Relaxed surfaces of Sr2FeCrAsO3 (P4/nmm)

Miller indices refer to the conventional cell with roughly a = 3.9 Å, c = 15.7 Å. A slab's termination, or an adsorbate's site, needn't be the most stable one. Unless it was free, the lattice is the bulk crystal's, which may come from another functional.

A (201) slab (16 As, 16 Cr, 16 Fe, 48 O and 32 Sr atoms), relaxed in RPBE with the first 56 atoms held:
128
Lattice="7.96 0 0 3.9717 32.209 0 0 0 23.6522" pbc="T T F"
Sr 1.046 1.966 10.236
Sr 5.026 1.966 10.236
O 3.035 3.572 10.434
O 7.015 3.572 10.434
O 5.021 19.676 10.435
O 9.001 19.676 10.435
Cr 3.031 19.927 10.466
Cr 7.011 19.927 10.466
Sr 1.046 5.465 10.67
Sr 5.026 5.465 10.67
O 3.031 21.82 10.701
O 7.011 21.82 10.701
O 1.046 7.938 10.977
O 5.026 7.938 10.977
Sr 3.031 24.293 11.007
Sr 7.011 24.293 11.007
Cr 5.025 9.831 11.211
Cr 9.005 9.831 11.211
O 3.036 10.081 11.243
O 7.016 10.081 11.243
O 5.021 26.186 11.243
O 9.001 26.186 11.243
Sr 7.011 27.791 11.442
Sr 10.991 27.791 11.442
As 5.021 13.394 11.65
As 9.001 13.394 11.65
Fe 3.03 14.755 11.835
Fe 7.01 14.755 11.835
Fe 5.033 30.862 11.818
Fe 9.013 30.862 11.818
As 3.05 0.015 12.003
As 7.03 0.015 12.003
Sr 5.032 17.826 12.211
Sr 9.012 17.826 12.211
O 1.056 3.327 12.41
O 5.036 3.327 12.41
Cr 3.046 3.577 12.441
Cr 7.026 3.577 12.441
O 3.042 19.431 12.409
O 7.022 19.431 12.409
Sr 5.032 21.325 12.645
Sr 9.012 21.325 12.645
O 3.046 5.47 12.675
O 7.026 5.47 12.675
Sr 3.046 7.943 12.982
Sr 7.026 7.943 12.982
O 5.032 23.797 12.952
O 9.012 23.797 12.952
O 5.036 9.836 13.218
O 9.016 9.836 13.218
Cr 5.032 25.691 13.186
Cr 9.012 25.691 13.186
O 7.022 25.941 13.217
O 11.002 25.941 13.217
Sr 3.046 11.442 13.416
Sr 7.026 11.442 13.416
As 4.93 14.072 7.531
As 8.91 14.071 7.532
Fe 2.955 15.128 8.159
Fe 6.935 15.129 8.159
Sr 5.017 18.352 8.292
Sr 8.997 18.352 8.292
O 3.029 19.97 8.44
O 7.009 19.97 8.441
O 0.978 3.859 8.489
O 4.958 3.859 8.489
Cr 3.11 4.252 8.655
Cr 7.09 4.252 8.655
Sr 5.02 21.813 8.947
Sr 9 21.813 8.947
O 2.981 6.028 9.025
O 6.961 6.028 9.025
Sr 3.03 8.41 9.264
Sr 7.01 8.41 9.265
O 5.021 10.214 9.258
O 9.001 10.214 9.258
Sr 3.012 11.931 9.331
Sr 6.992 11.931 9.331
O 5.011 24.139 9.306
O 8.991 24.139 9.306
O 6.991 26.26 9.292
O 10.971 26.26 9.292
Cr 5.038 25.97 9.36
Cr 9.018 25.97 9.36
As 4.919 29.818 9.566
As 8.898 29.817 9.566
Fe 5.064 15.031 9.81
Fe 9.044 15.031 9.81
As 3.053 16.487 10.078
As 7.034 16.488 10.078
Fe 6.92 30.907 10.087
Fe 10.9 30.904 10.089
Fe 5.123 14.713 13.563
Fe 9.103 14.711 13.565
As 5.01 29.13 13.574
As 8.99 29.13 13.574
Fe 6.979 30.586 13.842
Fe 10.959 30.586 13.842
As 3.145 15.799 14.086
As 7.125 15.8 14.086
Sr 1.079 1.477 14.321
Sr 5.059 1.478 14.322
Cr 3.025 19.647 14.293
Cr 7.005 19.647 14.292
O 3.052 21.478 14.346
O 7.032 21.478 14.346
O 3.05 3.194 14.394
O 7.03 3.194 14.394
Sr 1.061 4.998 14.388
Sr 5.041 4.998 14.388
O 5.052 19.357 14.36
O 9.033 19.357 14.36
O 1.111 7.38 14.628
O 5.091 7.38 14.628
Sr 3.044 23.804 14.705
Sr 7.024 23.804 14.705
Cr 4.961 9.156 14.997
Cr 8.941 9.156 14.997
O 3.113 9.549 15.163
O 7.094 9.549 15.163
O 5.034 25.648 15.212
O 9.014 25.647 15.212
Sr 7.026 27.265 15.36
Sr 11.006 27.265 15.36
Fe 5.108 30.489 15.493
Fe 9.088 30.489 15.494
As 7.113 31.546 16.121
As 11.093 31.546 16.121

A (201) slab (16 As, 16 Cr, 16 Fe, 48 O and 32 Sr atoms), relaxed in RPBE with the first 76 atoms held:
128
Lattice="7.96 0 0 3.9717 32.209 0 0 0 23.6522" pbc="T T F"
As 4.93 14.072 6.281
As 8.91 14.071 6.282
Fe 2.955 15.128 6.909
Fe 6.935 15.129 6.909
Sr 5.017 18.352 7.042
Sr 8.997 18.352 7.042
O 0.978 3.859 7.239
O 4.958 3.859 7.239
O 3.029 19.97 7.19
O 7.009 19.97 7.191
Cr 3.11 4.252 7.405
Cr 7.09 4.252 7.405
Sr 5.02 21.813 7.697
Sr 9 21.813 7.697
O 2.981 6.028 7.775
O 6.961 6.028 7.775
Sr 3.03 8.41 8.014
Sr 7.01 8.41 8.015
O 5.021 10.214 8.008
O 9.001 10.214 8.008
O 6.991 26.26 8.042
O 10.971 26.26 8.042
Sr 3.012 11.931 8.081
Sr 6.992 11.931 8.081
O 5.011 24.139 8.056
O 8.991 24.139 8.056
Cr 5.038 25.97 8.11
Cr 9.018 25.97 8.11
As 4.919 29.818 8.316
As 8.898 29.817 8.316
Fe 5.064 15.031 8.56
Fe 9.044 15.031 8.56
As 3.053 16.487 8.828
As 7.034 16.488 8.828
Fe 6.92 30.907 8.837
Fe 10.9 30.904 8.839
Sr 1.046 1.966 8.986
Sr 5.026 1.966 8.986
O 3.035 3.572 9.184
O 7.015 3.572 9.184
O 5.021 19.676 9.185
O 9.001 19.676 9.185
Cr 3.031 19.927 9.216
Cr 7.011 19.927 9.216
Sr 1.046 5.465 9.42
Sr 5.026 5.465 9.42
O 3.031 21.82 9.451
O 7.011 21.82 9.451
O 1.046 7.938 9.727
O 5.026 7.938 9.727
Sr 3.031 24.293 9.757
Sr 7.011 24.293 9.757
Cr 5.025 9.831 9.961
Cr 9.005 9.831 9.961
O 3.036 10.081 9.993
O 7.016 10.081 9.993
O 5.021 26.186 9.993
O 9.001 26.186 9.993
Sr 7.011 27.791 10.192
Sr 10.991 27.791 10.192
As 5.021 13.394 10.4
As 9.001 13.394 10.4
Fe 3.03 14.755 10.585
Fe 7.01 14.755 10.585
Fe 5.033 30.862 10.568
Fe 9.013 30.862 10.568
As 3.05 0.015 10.753
As 7.03 0.015 10.753
Sr 5.032 17.826 10.961
Sr 9.012 17.826 10.961
O 1.056 3.327 11.16
O 5.036 3.327 11.16
Cr 3.046 3.577 11.191
Cr 7.026 3.577 11.191
O 3.042 19.431 11.159
O 7.022 19.431 11.159
O 3.044 5.47 11.402
O 7.024 5.47 11.402
Sr 5.024 21.4 11.45
Sr 9.004 21.4 11.45
Sr 3.032 7.915 11.726
Sr 7.012 7.915 11.723
O 5.03 23.905 11.835
O 9.01 23.905 11.835
O 5.04 10.015 12.034
O 9.019 10.014 12.034
Cr 5.027 25.825 12.025
Cr 9.007 25.825 12.025
O 7.019 26.023 12.051
O 10.999 26.023 12.051
Sr 3.042 11.495 12.247
Sr 7.022 11.496 12.247
Fe 5.125 14.723 12.303
Fe 9.105 14.724 12.302
As 5.009 29.136 12.317
As 8.989 29.136 12.317
Fe 6.978 30.592 12.587
Fe 10.958 30.592 12.587
As 3.146 15.789 12.848
As 7.126 15.788 12.849
Cr 3.022 19.69 13.035
Cr 7.002 19.69 13.035
Sr 1.079 1.478 13.071
Sr 5.059 1.478 13.071
O 3.05 3.211 13.147
O 7.03 3.211 13.147
Sr 1.057 5.001 13.13
Sr 5.037 5.001 13.13
O 5.048 19.407 13.11
O 9.028 19.407 13.11
O 3.045 21.53 13.088
O 7.025 21.53 13.088
O 1.085 7.4 13.306
O 5.066 7.4 13.305
Sr 3.039 23.882 13.496
Sr 7.019 23.882 13.496
Cr 4.968 9.172 13.741
Cr 8.945 9.172 13.741
O 3.094 9.523 13.922
O 7.073 9.523 13.923
O 5.031 25.781 14.037
O 9.011 25.781 14.037
Sr 7.023 27.361 14.189
Sr 11.003 27.361 14.189
Fe 5.104 30.511 14.226
Fe 9.084 30.511 14.225
As 7.108 31.545 14.878
As 11.088 31.545 14.878

A (201) slab with N added as an adsorbate (16 As, 16 Cr, 16 Fe, 1 N, 48 O and 32 Sr atoms, net moment 2.3 μB), relaxed in RPBE with the first 76 atoms held:
129
Lattice="7.96 0 0 3.9717 32.209 0 0 0 23.6522" pbc="T T F"
As 4.93 14.072 6.281
As 8.91 14.071 6.282
Fe 2.955 15.128 6.909
Fe 6.935 15.129 6.909
Sr 5.017 18.352 7.042
Sr 8.997 18.352 7.042
O 0.978 3.859 7.239
O 4.958 3.859 7.239
O 3.029 19.97 7.19
O 7.009 19.97 7.191
Cr 3.11 4.252 7.405
Cr 7.09 4.252 7.405
Sr 5.02 21.813 7.697
Sr 9 21.813 7.697
O 2.981 6.028 7.775
O 6.961 6.028 7.775
Sr 3.03 8.41 8.014
Sr 7.01 8.41 8.015
O 5.021 10.214 8.008
O 9.001 10.214 8.008
O 6.991 26.26 8.042
O 10.971 26.26 8.042
Sr 3.012 11.931 8.081
Sr 6.992 11.931 8.081
O 5.011 24.139 8.056
O 8.991 24.139 8.056
Cr 5.038 25.97 8.11
Cr 9.018 25.97 8.11
As 4.919 29.818 8.316
As 8.898 29.817 8.316
Fe 5.064 15.031 8.56
Fe 9.044 15.031 8.56
As 3.053 16.487 8.828
As 7.034 16.488 8.828
Fe 6.92 30.907 8.837
Fe 10.9 30.904 8.839
Sr 1.046 1.966 8.986
Sr 5.026 1.966 8.986
O 3.035 3.572 9.184
O 7.015 3.572 9.184
O 5.021 19.676 9.185
O 9.001 19.676 9.185
Cr 3.031 19.927 9.216
Cr 7.011 19.927 9.216
Sr 1.046 5.465 9.42
Sr 5.026 5.465 9.42
O 3.031 21.82 9.451
O 7.011 21.82 9.451
O 1.046 7.938 9.727
O 5.026 7.938 9.727
Sr 3.031 24.293 9.757
Sr 7.011 24.293 9.757
Cr 5.025 9.831 9.961
Cr 9.005 9.831 9.961
O 3.036 10.081 9.993
O 7.016 10.081 9.993
O 5.021 26.186 9.993
O 9.001 26.186 9.993
Sr 7.011 27.791 10.192
Sr 10.991 27.791 10.192
As 5.021 13.394 10.4
As 9.001 13.394 10.4
Fe 3.03 14.755 10.585
Fe 7.01 14.755 10.585
Fe 5.033 30.862 10.568
Fe 9.013 30.862 10.568
As 3.05 0.015 10.753
As 7.03 0.015 10.753
Sr 5.032 17.826 10.961
Sr 9.012 17.826 10.961
O 1.056 3.327 11.16
O 5.036 3.327 11.16
Cr 3.046 3.577 11.191
Cr 7.026 3.577 11.191
O 3.042 19.431 11.159
O 7.022 19.431 11.159
O 3.044 5.47 11.404
O 7.023 5.47 11.404
Sr 5.024 21.395 11.444
Sr 9.004 21.4 11.45
Sr 3.032 7.915 11.725
Sr 7.012 7.914 11.725
O 5.03 23.881 11.788
O 9.013 23.898 11.826
O 5.039 10.015 12.034
O 9.02 10.014 12.034
Cr 5.028 25.788 12.014
Cr 9.009 25.816 12.042
O 7.018 26.011 12.046
O 11.003 26.015 12.049
Sr 3.042 11.495 12.246
Sr 7.023 11.495 12.247
Fe 5.126 14.724 12.302
Fe 9.106 14.723 12.303
As 5.026 29.205 12.293
As 9.013 29.158 12.352
Fe 6.993 30.558 12.54
Fe 11.004 30.612 12.604
As 3.147 15.79 12.849
As 7.128 15.789 12.848
Sr 1.068 1.473 13.041
Sr 5.053 1.481 13.035
Cr 3.019 19.684 13.036
Cr 6.998 19.683 13.036
O 3.051 3.208 13.145
O 7.023 3.206 13.144
Sr 1.056 5 13.131
Sr 5.035 5.002 13.13
O 5.05 19.395 13.11
O 9.031 19.397 13.109
O 3.046 21.518 13.092
O 7.025 21.517 13.091
O 1.085 7.399 13.306
O 5.064 7.399 13.305
Sr 3.04 23.878 13.5
Sr 7.02 23.876 13.498
Cr 4.966 9.172 13.741
Cr 8.947 9.171 13.741
O 3.093 9.523 13.923
O 7.074 9.523 13.923
O 5.032 25.684 14.003
O 9.015 25.749 14.044
Sr 6.972 27.334 14.233
Sr 11.062 27.341 14.241
Fe 9.076 30.541 14.252
Fe 5.056 30.159 14.465
As 6.98 31.558 14.701
As 11.15 31.555 14.825
N 5.066 28.865 15.388

A (201) slab with N added as an adsorbate (16 As, 16 Cr, 16 Fe, 1 N, 48 O and 32 Sr atoms, net moment 3 μB), relaxed in RPBE with the first 76 atoms held:
129
Lattice="7.96 0 0 3.9717 32.209 0 0 0 23.6522" pbc="T T F"
As 4.93 14.072 6.281
As 8.91 14.071 6.282
Fe 2.955 15.128 6.909
Fe 6.935 15.129 6.909
Sr 5.017 18.352 7.042
Sr 8.997 18.352 7.042
O 0.978 3.859 7.239
O 4.958 3.859 7.239
O 3.029 19.97 7.19
O 7.009 19.97 7.191
Cr 3.11 4.252 7.405
Cr 7.09 4.252 7.405
Sr 5.02 21.813 7.697
Sr 9 21.813 7.697
O 2.981 6.028 7.775
O 6.961 6.028 7.775
Sr 3.03 8.41 8.014
Sr 7.01 8.41 8.015
O 5.021 10.214 8.008
O 9.001 10.214 8.008
O 6.991 26.26 8.042
O 10.971 26.26 8.042
Sr 3.012 11.931 8.081
Sr 6.992 11.931 8.081
O 5.011 24.139 8.056
O 8.991 24.139 8.056
Cr 5.038 25.97 8.11
Cr 9.018 25.97 8.11
As 4.919 29.818 8.316
As 8.898 29.817 8.316
Fe 5.064 15.031 8.56
Fe 9.044 15.031 8.56
As 3.053 16.487 8.828
As 7.034 16.488 8.828
Fe 6.92 30.907 8.837
Fe 10.9 30.904 8.839
Sr 1.046 1.966 8.986
Sr 5.026 1.966 8.986
O 3.035 3.572 9.184
O 7.015 3.572 9.184
O 5.021 19.676 9.185
O 9.001 19.676 9.185
Cr 3.031 19.927 9.216
Cr 7.011 19.927 9.216
Sr 1.046 5.465 9.42
Sr 5.026 5.465 9.42
O 3.031 21.82 9.451
O 7.011 21.82 9.451
O 1.046 7.938 9.727
O 5.026 7.938 9.727
Sr 3.031 24.293 9.757
Sr 7.011 24.293 9.757
Cr 5.025 9.831 9.961
Cr 9.005 9.831 9.961
O 3.036 10.081 9.993
O 7.016 10.081 9.993
O 5.021 26.186 9.993
O 9.001 26.186 9.993
Sr 7.011 27.791 10.192
Sr 10.991 27.791 10.192
As 5.021 13.394 10.4
As 9.001 13.394 10.4
Fe 3.03 14.755 10.585
Fe 7.01 14.755 10.585
Fe 5.033 30.862 10.568
Fe 9.013 30.862 10.568
As 3.05 0.015 10.753
As 7.03 0.015 10.753
Sr 5.032 17.826 10.961
Sr 9.012 17.826 10.961
O 1.056 3.327 11.16
O 5.036 3.327 11.16
Cr 3.046 3.577 11.191
Cr 7.026 3.577 11.191
O 3.042 19.431 11.159
O 7.022 19.431 11.159
O 3.046 5.486 11.401
O 7.011 5.483 11.399
Sr 5.025 21.399 11.45
Sr 9.003 21.399 11.45
Sr 7.006 7.881 11.575
Sr 3.048 7.964 11.679
O 5.03 23.905 11.836
O 9.01 23.905 11.836
O 4.882 9.937 12.022
Cr 5.027 25.824 12.025
Cr 9.007 25.824 12.025
O 9.163 9.992 12.062
Sr 7.045 11.602 12.148
O 7.018 26.022 12.051
O 10.998 26.022 12.051
Fe 5.13 14.728 12.293
Fe 9.107 14.729 12.293
As 5.009 29.14 12.321
As 8.989 29.14 12.321
Fe 6.977 30.595 12.59
Fe 10.957 30.595 12.59
As 7.13 15.789 12.85
Sr 3.017 11.529 12.893
As 3.149 15.768 12.867
Cr 3.021 19.691 13.036
Cr 7.001 19.688 13.036
Sr 1.081 1.466 13.074
Sr 5.063 1.484 13.075
O 7.029 3.234 13.147
Sr 1.07 4.986 13.145
Sr 5.016 5.028 13.135
O 5.047 19.405 13.108
O 9.03 19.406 13.109
O 3.045 21.53 13.087
O 7.025 21.528 13.088
O 3.05 3.235 13.152
O 1.11 7.419 13.36
O 4.981 7.483 13.354
Sr 3.039 23.881 13.497
Sr 7.019 23.88 13.497
O 7.005 9.676 13.608
Cr 5.239 9.259 13.744
Cr 8.789 9.165 13.756
O 5.031 25.781 14.037
O 9.011 25.781 14.037
Sr 7.023 27.359 14.189
Sr 11.003 27.359 14.189
Fe 5.104 30.515 14.231
Fe 9.083 30.517 14.23
O 4.357 10.234 14.731
N 1.618 10.017 14.811
As 7.108 31.564 14.871
As 11.089 31.563 14.871

A (201) slab (16 As, 16 Cr, 16 Fe, 48 O and 32 Sr atoms, net moment 1.7 μB), relaxed in RPBE with the first 76 atoms held:
128
Lattice="7.96 0 0 3.9717 32.209 0 0 0 23.6522" pbc="T T F"
As 4.93 14.072 6.281
As 8.91 14.071 6.282
Fe 2.955 15.128 6.909
Fe 6.935 15.129 6.909
Sr 5.017 18.352 7.042
Sr 8.997 18.352 7.042
O 0.978 3.859 7.239
O 4.958 3.859 7.239
O 3.029 19.97 7.19
O 7.009 19.97 7.191
Cr 3.11 4.252 7.405
Cr 7.09 4.252 7.405
Sr 5.02 21.813 7.697
Sr 9 21.813 7.697
O 2.981 6.028 7.775
O 6.961 6.028 7.775
Sr 3.03 8.41 8.014
Sr 7.01 8.41 8.015
O 5.021 10.214 8.008
O 9.001 10.214 8.008
O 6.991 26.26 8.042
O 10.971 26.26 8.042
Sr 3.012 11.931 8.081
Sr 6.992 11.931 8.081
O 5.011 24.139 8.056
O 8.991 24.139 8.056
Cr 5.038 25.97 8.11
Cr 9.018 25.97 8.11
As 4.919 29.818 8.316
As 8.898 29.817 8.316
Fe 5.064 15.031 8.56
Fe 9.044 15.031 8.56
As 3.053 16.487 8.828
As 7.034 16.488 8.828
Fe 6.92 30.907 8.837
Fe 10.9 30.904 8.839
Sr 1.046 1.966 8.986
Sr 5.026 1.966 8.986
O 3.035 3.572 9.184
O 7.015 3.572 9.184
O 5.021 19.676 9.185
O 9.001 19.676 9.185
Cr 3.031 19.927 9.216
Cr 7.011 19.927 9.216
Sr 1.046 5.465 9.42
Sr 5.026 5.465 9.42
O 3.031 21.82 9.451
O 7.011 21.82 9.451
O 1.046 7.938 9.727
O 5.026 7.938 9.727
Sr 3.031 24.293 9.757
Sr 7.011 24.293 9.757
Cr 5.025 9.831 9.961
Cr 9.005 9.831 9.961
O 3.036 10.081 9.993
O 7.016 10.081 9.993
O 5.021 26.186 9.993
O 9.001 26.186 9.993
Sr 7.011 27.791 10.192
Sr 10.991 27.791 10.192
As 5.021 13.394 10.4
As 9.001 13.394 10.4
Fe 3.03 14.755 10.585
Fe 7.01 14.755 10.585
Fe 5.033 30.862 10.568
Fe 9.013 30.862 10.568
As 3.05 0.015 10.753
As 7.03 0.015 10.753
Sr 5.032 17.826 10.961
Sr 9.012 17.826 10.961
O 1.056 3.327 11.16
O 5.036 3.327 11.16
Cr 3.046 3.577 11.191
Cr 7.026 3.577 11.191
O 3.042 19.431 11.159
O 7.022 19.431 11.159
O 3.05 5.491 11.414
O 6.994 5.48 11.382
Sr 6.975 7.871 11.549
Sr 5.024 21.399 11.45
Sr 9.004 21.399 11.45
Sr 2.971 7.941 11.758
O 5.03 23.904 11.835
O 9.01 23.904 11.835
O 5.081 9.945 11.987
Cr 5.027 25.824 12.024
Cr 9.007 25.824 12.024
O 9.039 9.958 12.119
O 7.018 26.022 12.05
O 10.998 26.021 12.05
Sr 7.037 11.589 12.214
Fe 5.123 14.73 12.296
Fe 9.106 14.721 12.302
As 5.009 29.141 12.322
As 8.989 29.141 12.322
Sr 3.079 11.535 12.358
Fe 6.977 30.596 12.594
Fe 10.958 30.596 12.592
As 3.144 15.788 12.851
As 7.128 15.782 12.852
Cr 3.021 19.689 13.036
Cr 7.002 19.689 13.036
Sr 1.087 1.453 13.066
Sr 5.063 1.469 13.073
O 7.021 3.243 13.149
Sr 1.051 4.974 13.148
Sr 5.024 5.013 13.12
O 5.048 19.405 13.109
O 9.027 19.405 13.109
O 3.045 21.529 13.088
O 7.025 21.529 13.088
O 3.056 3.234 13.151
O 1.045 7.378 13.348
O 5.044 7.516 13.328
Sr 3.039 23.88 13.496
Sr 7.019 23.88 13.496
Cr 5.132 9.273 13.748
Cr 8.567 9.117 13.782
O 5.031 25.78 14.037
O 9.011 25.78 14.037
O 6.829 9.868 14.147
Sr 7.023 27.358 14.188
Sr 11.003 27.358 14.187
Fe 5.103 30.515 14.235
Fe 9.085 30.517 14.235
O 3.688 9.989 14.298
As 7.109 31.565 14.876
As 11.09 31.572 14.871

A (201) slab with O added as an adsorbate (16 As, 16 Cr, 16 Fe, 49 O and 32 Sr atoms, net moment 0.1 μB), relaxed in RPBE with the first 76 atoms held:
129
Lattice="7.96 0 0 3.9717 32.209 0 0 0 23.6522" pbc="T T F"
As 4.93 14.072 6.281
As 8.91 14.071 6.282
Fe 2.955 15.128 6.909
Fe 6.935 15.129 6.909
Sr 5.017 18.352 7.042
Sr 8.997 18.352 7.042
O 0.978 3.859 7.239
O 4.958 3.859 7.239
O 3.029 19.97 7.19
O 7.009 19.97 7.191
Cr 3.11 4.252 7.405
Cr 7.09 4.252 7.405
Sr 5.02 21.813 7.697
Sr 9 21.813 7.697
O 2.981 6.028 7.775
O 6.961 6.028 7.775
Sr 3.03 8.41 8.014
Sr 7.01 8.41 8.015
O 5.021 10.214 8.008
O 9.001 10.214 8.008
O 6.991 26.26 8.042
O 10.971 26.26 8.042
Sr 3.012 11.931 8.081
Sr 6.992 11.931 8.081
O 5.011 24.139 8.056
O 8.991 24.139 8.056
Cr 5.038 25.97 8.11
Cr 9.018 25.97 8.11
As 4.919 29.818 8.316
As 8.898 29.817 8.316
Fe 5.064 15.031 8.56
Fe 9.044 15.031 8.56
As 3.053 16.487 8.828
As 7.034 16.488 8.828
Fe 6.92 30.907 8.837
Fe 10.9 30.904 8.839
Sr 1.046 1.966 8.986
Sr 5.026 1.966 8.986
O 3.035 3.572 9.184
O 7.015 3.572 9.184
O 5.021 19.676 9.185
O 9.001 19.676 9.185
Cr 3.031 19.927 9.216
Cr 7.011 19.927 9.216
Sr 1.046 5.465 9.42
Sr 5.026 5.465 9.42
O 3.031 21.82 9.451
O 7.011 21.82 9.451
O 1.046 7.938 9.727
O 5.026 7.938 9.727
Sr 3.031 24.293 9.757
Sr 7.011 24.293 9.757
Cr 5.025 9.831 9.961
Cr 9.005 9.831 9.961
O 3.036 10.081 9.993
O 7.016 10.081 9.993
O 5.021 26.186 9.993
O 9.001 26.186 9.993
Sr 7.011 27.791 10.192
Sr 10.991 27.791 10.192
As 5.021 13.394 10.4
As 9.001 13.394 10.4
Fe 3.03 14.755 10.585
Fe 7.01 14.755 10.585
Fe 5.033 30.862 10.568
Fe 9.013 30.862 10.568
As 3.05 0.015 10.753
As 7.03 0.015 10.753
Sr 5.032 17.826 10.961
Sr 9.012 17.826 10.961
O 1.056 3.327 11.16
O 5.036 3.327 11.16
Cr 3.046 3.577 11.191
Cr 7.026 3.577 11.191
O 3.042 19.431 11.159
O 7.022 19.431 11.159
O 3.034 5.483 11.407
O 6.977 5.477 11.387
Sr 5.024 21.399 11.45
Sr 9.004 21.399 11.45
Sr 6.981 7.88 11.594
Sr 2.943 7.946 11.711
O 5.03 23.904 11.836
O 9.01 23.904 11.836
O 5.01 9.935 11.962
Cr 5.028 25.824 12.025
Cr 9.007 25.824 12.025
O 7.019 26.021 12.05
O 10.999 26.022 12.052
O 9.131 9.962 12.183
Sr 7.087 11.524 12.199
Fe 5.132 14.734 12.295
Fe 9.106 14.73 12.297
As 5.009 29.138 12.32
As 8.989 29.139 12.32
Sr 3.092 11.552 12.447
Fe 6.978 30.594 12.589
Fe 10.958 30.595 12.589
As 3.149 15.789 12.847
As 7.132 15.803 12.841
Cr 3.021 19.689 13.036
Cr 7 19.688 13.036
Sr 1.086 1.466 13.069
Sr 5.063 1.49 13.079
O 3.055 3.229 13.149
O 7.027 3.231 13.146
Sr 4.999 5.04 13.125
O 5.047 19.405 13.109
O 9.029 19.405 13.109
O 3.045 21.529 13.087
O 7.025 21.528 13.088
Sr 1.036 4.979 13.152
O 0.925 7.379 13.235
O 4.885 7.515 13.339
Sr 3.039 23.88 13.497
Sr 7.019 23.88 13.497
Cr 5.151 9.277 13.713
O 6.929 9.639 13.861
Cr 8.699 9.064 13.951
O 5.032 25.781 14.037
O 9.01 25.781 14.037
Sr 7.023 27.358 14.189
Sr 11.003 27.358 14.19
Fe 5.105 30.515 14.229
Fe 9.085 30.517 14.227
O 4.03 10.258 14.455
As 7.11 31.558 14.872
As 11.09 31.56 14.871
O 1.443 9.348 15.351

A (201) slab with O added as an adsorbate (16 As, 16 Cr, 16 Fe, 49 O and 32 Sr atoms, net moment 0.7 μB), relaxed in RPBE with the first 76 atoms held:
129
Lattice="7.96 0 0 3.9717 32.209 0 0 0 23.6522" pbc="T T F"
As 4.93 14.072 6.281
As 8.91 14.071 6.282
Fe 2.955 15.128 6.909
Fe 6.935 15.129 6.909
Sr 5.017 18.352 7.042
Sr 8.997 18.352 7.042
O 0.978 3.859 7.239
O 4.958 3.859 7.239
O 3.029 19.97 7.19
O 7.009 19.97 7.191
Cr 3.11 4.252 7.405
Cr 7.09 4.252 7.405
Sr 5.02 21.813 7.697
Sr 9 21.813 7.697
O 2.981 6.028 7.775
O 6.961 6.028 7.775
Sr 3.03 8.41 8.014
Sr 7.01 8.41 8.015
O 5.021 10.214 8.008
O 9.001 10.214 8.008
O 6.991 26.26 8.042
O 10.971 26.26 8.042
Sr 3.012 11.931 8.081
Sr 6.992 11.931 8.081
O 5.011 24.139 8.056
O 8.991 24.139 8.056
Cr 5.038 25.97 8.11
Cr 9.018 25.97 8.11
As 4.919 29.818 8.316
As 8.898 29.817 8.316
Fe 5.064 15.031 8.56
Fe 9.044 15.031 8.56
As 3.053 16.487 8.828
As 7.034 16.488 8.828
Fe 6.92 30.907 8.837
Fe 10.9 30.904 8.839
Sr 1.046 1.966 8.986
Sr 5.026 1.966 8.986
O 3.035 3.572 9.184
O 7.015 3.572 9.184
O 5.021 19.676 9.185
O 9.001 19.676 9.185
Cr 3.031 19.927 9.216
Cr 7.011 19.927 9.216
Sr 1.046 5.465 9.42
Sr 5.026 5.465 9.42
O 3.031 21.82 9.451
O 7.011 21.82 9.451
O 1.046 7.938 9.727
O 5.026 7.938 9.727
Sr 3.031 24.293 9.757
Sr 7.011 24.293 9.757
Cr 5.025 9.831 9.961
Cr 9.005 9.831 9.961
O 3.036 10.081 9.993
O 7.016 10.081 9.993
O 5.021 26.186 9.993
O 9.001 26.186 9.993
Sr 7.011 27.791 10.192
Sr 10.991 27.791 10.192
As 5.021 13.394 10.4
As 9.001 13.394 10.4
Fe 3.03 14.755 10.585
Fe 7.01 14.755 10.585
Fe 5.033 30.862 10.568
Fe 9.013 30.862 10.568
As 3.05 0.015 10.753
As 7.03 0.015 10.753
Sr 5.032 17.826 10.961
Sr 9.012 17.826 10.961
O 1.056 3.327 11.16
O 5.036 3.327 11.16
Cr 3.046 3.577 11.191
Cr 7.026 3.577 11.191
O 3.042 19.431 11.159
O 7.022 19.431 11.159
O 3.045 5.471 11.395
O 7.021 5.471 11.397
Sr 5.024 21.403 11.439
Sr 9.003 21.411 11.447
Sr 3.031 7.91 11.724
Sr 7.012 7.91 11.724
O 5.033 23.861 11.741
O 9.01 23.889 11.8
O 5.039 10.017 12.035
O 9.019 10.015 12.035
Cr 5.029 25.756 12.01
O 7.016 26.004 12.048
O 11.007 26 12.048
Cr 9.013 25.8 12.068
Sr 3.042 11.492 12.247
Sr 7.023 11.492 12.246
Fe 5.127 14.724 12.302
Fe 9.106 14.724 12.301
As 5.006 29.215 12.286
As 8.997 29.134 12.368
Fe 6.989 30.543 12.537
Fe 10.958 30.63 12.592
As 3.148 15.787 12.849
As 7.128 15.789 12.848
Cr 3.016 19.686 13.035
Cr 6.994 19.682 13.035
Sr 1.074 1.452 13.072
Sr 5.053 1.494 13.057
O 3.048 3.22 13.144
O 7.03 3.218 13.147
Sr 1.057 4.99 13.134
Sr 5.036 5.001 13.131
O 5.054 19.386 13.109
O 9.037 19.388 13.108
O 3.047 21.507 13.096
O 7.027 21.505 13.096
O 1.081 7.398 13.303
O 5.062 7.401 13.301
Sr 3.035 23.892 13.514
Sr 7.025 23.885 13.509
Cr 4.965 9.171 13.739
Cr 8.945 9.168 13.74
O 3.093 9.521 13.921
O 7.073 9.52 13.921
O 5.033 25.589 13.983
O 9.018 25.675 14.044
Fe 9.065 30.593 14.215
Sr 6.913 27.332 14.317
Sr 11.161 27.357 14.33
Fe 5.078 30.122 14.548
As 7.035 31.599 14.71
As 11.116 31.542 14.847
O 5.084 28.52 15.386
